Relaxed structures: I4/mmm In(001) on P4/mmm SrNb4O6(001)

8 cells of In(001) on 5 of SrNb4O6(001), with [1-10] along [120]; the film is strained by −0.5% and −0.5% in the plane and +1.5% along its normal. The learned potential PET-MAD placed the film on the substrate, for up to three pairs of terminations. DFT then relaxed up to 6 Å on each side of the interface, with the rest of the substrate held and the rest of the film rigid, and the same atoms of each slab alone.

The interface (In40Nb40O60Sr10), relaxed in r2SCAN+rVV10:
150
Lattice="4.162 8.324 0 -8.324 4.162 0 0 0 40.32" pbc="T T F"
O -4.163 2.082 6.764
O -0.001 2.082 6.764
O -6.248 4.165 6.761
O -2.086 4.165 6.761
O 2.076 4.165 6.761
O -4.163 6.244 6.764
O -0.001 6.244 6.764
O -2.086 8.327 6.761
O 2.076 8.327 6.761
O -4.163 10.406 6.764
Nb -2.077 2.088 6.891
Nb -6.239 6.25 6.891
Nb -2.077 6.25 6.891
Nb 2.085 6.25 6.891
Nb -2.077 10.412 6.891
Nb -4.163 2.081 8.799
Nb -0.001 2.081 8.799
Nb -6.241 4.154 8.799
Nb -2.079 4.154 8.799
Nb -4.163 6.243 8.799
Nb -0.001 6.243 8.799
Nb -6.241 8.316 8.799
Nb -2.079 8.316 8.799
Nb 2.083 8.316 8.799
Nb -4.163 10.405 8.799
O 0.001 0.001 8.97
O -4.161 4.163 8.97
O 0.001 4.163 8.97
O -4.161 8.325 8.97
O 0.001 8.325 8.97
O -4.162 2.081 10.996
Nb -2.081 2.081 10.996
O 0 2.081 10.996
O -6.243 4.162 10.996
O -2.081 4.162 10.996
O 2.081 4.162 10.996
Nb -6.243 6.243 10.996
O -4.162 6.243 10.996
Nb -2.081 6.243 10.996
O 0 6.243 10.996
Nb 2.081 6.243 10.996
O -2.081 8.324 10.996
O 2.081 8.324 10.996
O -4.162 10.405 10.996
Nb -2.081 10.405 10.996
O 0 0 13.033
O -4.162 4.162 13.033
O 0 4.162 13.033
O -4.162 8.324 13.033
O 0 8.324 13.033
Nb -4.162 2.081 13.124
Nb 0 2.081 13.124
Nb -6.243 4.162 13.124
Nb -2.081 4.162 13.124
Nb 2.081 4.162 13.124
Nb -4.162 6.243 13.124
Nb 0 6.243 13.124
Nb -2.081 8.324 13.124
Nb 2.081 8.324 13.124
Nb -4.162 10.405 13.124
Nb -2.081 2.081 15.07
Nb -6.243 6.243 15.07
Nb -2.081 6.243 15.07
Nb 2.081 6.243 15.07
Nb -2.081 10.405 15.07
O -4.162 2.081 15.249
O 0 2.081 15.249
O -6.243 4.162 15.249
O -2.081 4.162 15.249
O 2.081 4.162 15.249
O -4.162 6.243 15.249
O 0 6.243 15.249
O -2.081 8.324 15.249
O 2.081 8.324 15.249
O -4.162 10.405 15.249
Sr 0.02 8.312 17.037
Sr -8.252 4.14 17.088
Sr -4.112 4.145 17.054
Sr 0.058 4.165 17.138
O 2.067 6.326 17.134
Sr -4.115 8.341 17.066
O -2.273 1.972 17.161
O -6.108 6.2 17.153
O -2.182 6.386 17.158
O -2.028 10.348 17.215
O 0.013 2.03 18.802
O -2.089 4.17 18.81
O 0.027 6.287 18.919
O -6.169 8.319 18.97
O -4.178 10.407 18.984
Nb -1.984 2.058 19.105
O -6.123 4.163 19.095
Nb -6.143 6.245 19.115
Nb -2.029 6.235 19.11
Nb 2.143 6.25 19.082
Nb -1.977 10.418 19.203
O -4.116 6.265 19.321
O -2.023 8.313 19.289
O 2.155 8.329 19.277
O 0.032 10.371 19.354
O -1.798 2.476 20.927
O -6.627 6.288 20.923
Sr -3.741 4.128 20.991
Sr -8.13 4.28 20.992
O -1.769 5.917 20.956
O 1.944 6.038 20.96
Sr 0.024 8.001 20.988
Sr -4.151 8.587 20.988
O -2.484 10.511 20.996
Sr 0.144 4.121 21.113
In 1.751 6.308 24.006
In -5.547 7.345 24.098
In -2.307 8.332 24.1
In 0.785 9.513 24.101
In -0.297 2.089 24.181
In -1.39 5.237 24.154
In -3.465 11.379 24.218
In -4.592 4.253 24.283
In -0.263 7.335 26.447
In -2.376 3.206 26.498
In 0.748 4.251 26.478
In -6.573 5.27 26.524
In -3.404 6.343 26.478
In 2.801 8.36 26.484
In -4.479 9.396 26.472
In -1.331 10.414 26.48
In -0.193 2.247 28.861
In -4.355 4.328 28.861
In -1.233 5.369 28.861
In 1.888 6.409 28.861
In -5.395 7.45 28.861
In -2.274 8.49 28.861
In 0.848 9.531 28.861
In -3.314 11.612 28.861
In -2.273 3.28 31.22
In 0.849 4.321 31.22
In -6.435 5.361 31.22
In -3.313 6.402 31.22
In -0.192 7.442 31.22
In 2.929 8.483 31.22
In -4.354 9.524 31.22
In -1.232 10.564 31.22
In -0.191 2.246 33.597
In -4.354 4.327 33.597
In -1.232 5.367 33.597
In 1.89 6.408 33.597
In -5.394 7.448 33.597
In -2.273 8.489 33.597
In 0.849 9.529 33.597
In -3.313 11.61 33.597

The strained slab of I4/mmm In(001) alone (In40), relaxed in r2SCAN+rVV10:
40
Lattice="4.162 8.324 0 -8.324 4.162 0 0 0 23.04" pbc="T T F"
In -0.247 2.176 6.785
In -4.409 4.257 6.785
In -1.287 5.297 6.785
In 1.834 6.338 6.785
In -5.449 7.378 6.785
In -2.328 8.419 6.785
In 0.794 9.459 6.785
In -3.368 11.54 6.785
In -2.328 3.213 9.162
In 0.794 4.253 9.162
In -6.49 5.294 9.162
In -3.368 6.334 9.162
In -0.247 7.375 9.162
In 2.875 8.415 9.162
In -4.409 9.456 9.162
In -1.287 10.496 9.162
In -0.247 2.175 11.52
In -4.409 4.256 11.52
In -1.287 5.297 11.52
In 1.834 6.337 11.52
In -5.449 7.378 11.52
In -2.328 8.418 11.52
In 0.794 9.459 11.52
In -3.368 11.54 11.52
In -2.327 3.208 13.878
In 0.795 4.249 13.878
In -6.489 5.289 13.878
In -3.367 6.33 13.878
In -0.246 7.37 13.878
In 2.876 8.411 13.878
In -4.408 9.451 13.878
In -1.286 10.492 13.878
In -0.245 2.173 16.256
In -4.407 4.254 16.256
In -1.286 5.295 16.256
In 1.836 6.335 16.256
In -5.448 7.376 16.256
In -2.326 8.416 16.256
In 0.795 9.457 16.256
In -3.367 11.538 16.256

The interface (In40Nb40O60Sr10), relaxed in r2SCAN+rVV10:
150
Lattice="4.162 8.324 0 -8.324 4.162 0 0 0 40.32" pbc="T T F"
O -2.11 2.064 6.89
O -6.272 6.226 6.89
O -2.11 6.226 6.89
O 2.052 6.226 6.89
O -2.11 10.388 6.89
Sr -8.304 4.167 7.241
Sr -4.142 4.167 7.241
Sr 0.02 4.167 7.241
Sr -4.142 8.329 7.241
Sr 0.02 8.329 7.241
O -4.165 2.083 8.83
Nb -2.079 2.08 8.831
O -0.003 2.083 8.83
O -6.236 4.158 8.83
O -2.074 4.158 8.83
Nb -6.241 6.242 8.831
O -4.165 6.245 8.83
Nb -2.079 6.242 8.831
O -0.003 6.245 8.83
Nb 2.083 6.242 8.831
O -6.236 8.32 8.83
O -2.074 8.32 8.83
O 2.088 8.32 8.83
O -4.165 10.407 8.83
Nb -2.079 10.405 8.831
O -2.091 2.074 10.781
O -6.254 6.236 10.781
O -2.091 6.236 10.781
O 2.071 6.236 10.781
O -2.091 10.398 10.781
Sr -8.318 4.166 11.007
Sr -4.156 4.167 11.007
Sr 0.007 4.167 11.007
Sr -4.156 8.328 11.007
Sr 0.007 8.329 11.007
O -4.162 2.081 12.721
O 0 2.081 12.721
O -6.243 4.162 12.721
O -2.081 4.162 12.721
O 2.081 4.162 12.721
O -4.162 6.243 12.721
O 0 6.243 12.721
O -2.081 8.324 12.721
O 2.081 8.324 12.721
O -4.162 10.405 12.721
Nb -2.081 2.081 12.899
Nb -6.243 6.243 12.899
Nb -2.081 6.243 12.899
Nb 2.081 6.243 12.899
Nb -2.081 10.405 12.899
Nb -4.162 2.081 14.845
Nb 0 2.081 14.845
Nb -6.243 4.162 14.845
Nb -2.081 4.162 14.845
Nb 2.081 4.162 14.845
Nb -4.162 6.243 14.845
Nb 0 6.243 14.845
Nb -2.081 8.324 14.845
Nb 2.081 8.324 14.845
Nb -4.162 10.405 14.845
O 0 0 14.937
O -4.162 4.162 14.937
O 0 4.162 14.937
O -4.162 8.324 14.937
O 0 8.324 14.937
O -4.162 2.082 16.965
Nb -2.081 2.079 16.969
O 0 2.08 16.965
O -6.242 4.161 16.966
O -2.079 4.161 16.965
O 2.08 4.161 16.963
Nb -6.245 6.242 16.968
O -4.162 6.241 16.963
Nb -2.081 6.241 16.966
O 0 6.243 16.966
Nb 2.081 6.244 16.968
O -2.079 8.323 16.963
O 2.08 8.323 16.965
O -4.162 10.406 16.963
Nb -2.08 10.404 16.965
O -4.16 4.161 19
O 0.001 4.159 19
O -4.162 8.323 18.993
O 0 8.325 19.001
O 4.16 8.322 19.002
Nb -4.153 2.082 19.147
Nb -0.009 2.077 19.146
Nb -6.243 4.163 19.142
Nb -2.078 4.153 19.145
Nb -4.161 6.242 19.136
Nb 0.003 6.242 19.142
Nb -6.242 8.322 19.137
Nb -2.081 8.328 19.137
Nb 2.079 8.334 19.148
Nb -4.168 10.403 19.138
Nb -6.208 6.225 21.148
Nb -2.07 6.276 21.145
Nb -2.115 10.412 21.148
Nb -2.077 2.086 21.164
O 0.012 2.078 21.162
O -6.244 4.157 21.171
O -2.079 4.174 21.161
O -4.14 6.243 21.158
O -0.001 6.241 21.171
Nb 2.067 6.209 21.15
O -6.242 8.298 21.157
O -2.081 8.344 21.16
O 2.079 8.317 21.162
O -4.186 10.405 21.159
O -0.008 10.408 21.161
In -0.039 0.922 23.808
In -4.095 3.035 23.801
In -1.01 4.01 23.811
In 1.039 8.276 23.805
In 1.984 5.229 24.058
In -5.323 6.057 24.071
In -1.974 7.05 24.087
In -2.974 10.42 24.078
In -4.149 8.231 26.209
In 1.017 3.001 26.344
In -3.091 5.058 26.333
In 3.111 7.217 26.338
In -0.983 9.286 26.332
In -2.062 1.978 26.364
In -6.226 4.066 26.407
In 0.016 6.146 26.407
In 0.028 0.927 28.732
In -4.134 3.008 28.732
In -1.013 4.048 28.732
In 2.109 5.089 28.732
In -5.175 6.129 28.732
In -2.053 7.17 28.732
In 1.068 8.21 28.732
In -3.094 10.291 28.732
In -2.052 1.96 31.091
In 1.069 3 31.091
In -6.214 4.041 31.091
In -3.093 5.081 31.091
In 0.029 6.122 31.091
In 3.15 7.162 31.091
In -4.133 8.203 31.091
In -1.012 9.243 31.091
In 0.029 0.925 33.468
In -4.133 3.006 33.468
In -1.012 4.046 33.468
In 2.11 5.087 33.468
In -5.174 6.128 33.468
In -2.052 7.168 33.468
In 1.07 8.209 33.468
In -3.092 10.29 33.468
